Relaxed surfaces of BiAlO3 (R3c)

Miller indices refer to the conventional cell with roughly a = 5.4 Å, c = 13.4 Å. A slab's termination, or an adsorbate's site, needn't be the most stable one. Unless it was free, the lattice is the bulk crystal's, which may come from another functional.

A (01-12) slab (6 Al, 6 Bi and 18 O atoms), relaxed in r2SCAN+rVV10 with the first 10 atoms held:
30
Lattice="5.3555 0 0 0 5.3976 0 0 0 24.0517" pbc="T T F"
O 0.211 2.317 11.032
O 2.467 5.015 11.032
Bi 0 0.036 11.262
Bi 2.678 2.735 11.262
O 3.955 1.136 12.72
O 4.078 3.835 12.72
O 1.189 0.927 13.02
Al 0 2.493 12.98
O 1.488 3.626 13.02
Al 2.678 5.192 12.98
O 4.958 2.298 7.269
O 3.075 4.996 7.269
Bi 5.272 0.085 7.407
Bi 2.761 2.784 7.407
O 1.537 1.277 8.842
O 1.141 3.976 8.842
O 4.297 0.775 9.226
Al 0.021 2.493 9.164
O 3.737 3.474 9.226
Al 2.657 5.192 9.164
O 5.201 2.401 14.82
O 2.832 5.1 14.82
Bi 0.004 0.042 15.169
Bi 2.674 2.741 15.169
O 1.363 1.191 16.628
Al 5.316 2.576 16.637
O 1.315 3.889 16.628
Al 2.717 5.274 16.637
O 4.08 1.122 16.766
O 3.953 3.821 16.766

A (0001) slab (12 Al, 12 Bi and 36 O atoms), relaxed in r2SCAN+rVV10 with the first 26 atoms held:
60
Lattice="5.3555 0 0 0 9.276 0 0 0 27.7328" pbc="T T F"
O 1.488 0.615 11.654
O 4.078 0.981 11.654
O 2.467 3.041 11.654
O 4.166 5.253 11.654
O 1.401 5.619 11.654
O 5.144 7.679 11.654
Bi 0 3.092 12.13
Bi 2.678 7.73 12.13
Al 2.678 1.546 12.915
Al 0 6.184 12.915
O 1.189 2.161 13.866
O 3.955 2.527 13.866
O 0.211 4.587 13.866
O 3.867 6.799 13.866
O 1.277 7.165 13.866
O 2.889 9.225 13.866
Bi 0 0 14.342
Bi 2.678 4.638 14.342
Al 0 3.092 15.127
Al 2.678 7.73 15.127
O 5.144 1.495 16.079
O 1.488 3.707 16.079
O 4.078 4.073 16.079
O 2.467 6.133 16.079
O 4.166 8.345 16.079
O 1.401 8.711 16.079
O 2.988 8.436 7.097
O 4.137 2.214 7.436
Bi 4.811 0.21 7.457
O 5.106 4.652 7.516
Bi 3.043 4.475 7.587
Al 5.282 3.166 8.641
Al 2.672 7.838 8.697
O 2.864 6.122 9.134
O 0.299 1.514 9.388
O 4.036 8.727 9.434
O 3.827 3.728 9.547
O 1.339 3.957 9.466
O 1.202 8.283 9.493
Bi 0.074 6.186 9.918
Bi 2.587 1.617 9.956
Al 0.013 0.003 10.677
Al 2.67 4.61 10.723
Bi 2.852 1.518 16.332
Bi 0.183 6.134 16.69
Al 2.681 4.44 17.386
Al 5.263 9.239 17.417
O 3.599 0.402 18.117
O 2.794 2.811 18.139
O 1.289 5.167 18.344
O 5.346 7.653 18.299
O 3.983 5.27 18.417
O 0.878 0.849 18.857
Al 2.568 1.405 19.129
Bi 3.658 7.132 19.476
Al 0.043 4.825 19.562
O 0.182 3.303 20.328
O 3.23 1.262 20.714
O 4.987 6.139 20.666
Bi 5.306 1.385 20.818

A (10-14) slab (8 Al, 8 Bi and 24 O atoms), relaxed in r2SCAN+rVV10 with the first 16 atoms held:
40
Lattice="5.3555 0 0 0 7.6037 0 0 0 25.2546" pbc="T T F"
Bi 2.678 0.056 11.013
Bi 2.678 3.857 11.013
Al 0 1.77 11.273
Al 0 5.572 11.273
O 5.144 3.622 11.429
O 0.211 7.424 11.429
O 3.955 1.496 12.627
O 1.401 5.297 12.627
O 1.189 1.793 12.84
O 4.166 5.595 12.84
Bi 0 0.026 13.711
Bi 0 3.828 13.711
Al 2.678 1.74 13.972
Al 2.678 5.542 13.972
O 2.889 3.592 14.127
O 2.467 7.394 14.127
Bi 1.267 7.458 6.757
O 2.369 5.502 7.118
O 1.616 1.925 7.317
O 5.068 6.343 7.628
Bi 0.958 4.186 8.055
Al 3.531 6.018 8.412
O 2.587 7.559 8.554
Al 2.681 1.809 8.777
O 2.969 3.604 8.771
O 4.037 1.504 9.978
O 1.249 5.237 9.953
O 3.894 5.706 10.137
O 1.487 1.852 10.188
O 4.032 1.507 15.293
O 1.329 5.461 15.314
O 3.87 5.736 15.439
O 1.391 1.672 15.86
Al 5.322 5.566 16.373
Bi 2.539 7.393 16.402
Al 5.164 1.336 16.697
Bi 3.024 3.386 16.737
O 5.073 3.958 17.03
O 0.183 7.207 17.048
O 3.808 1.691 17.78
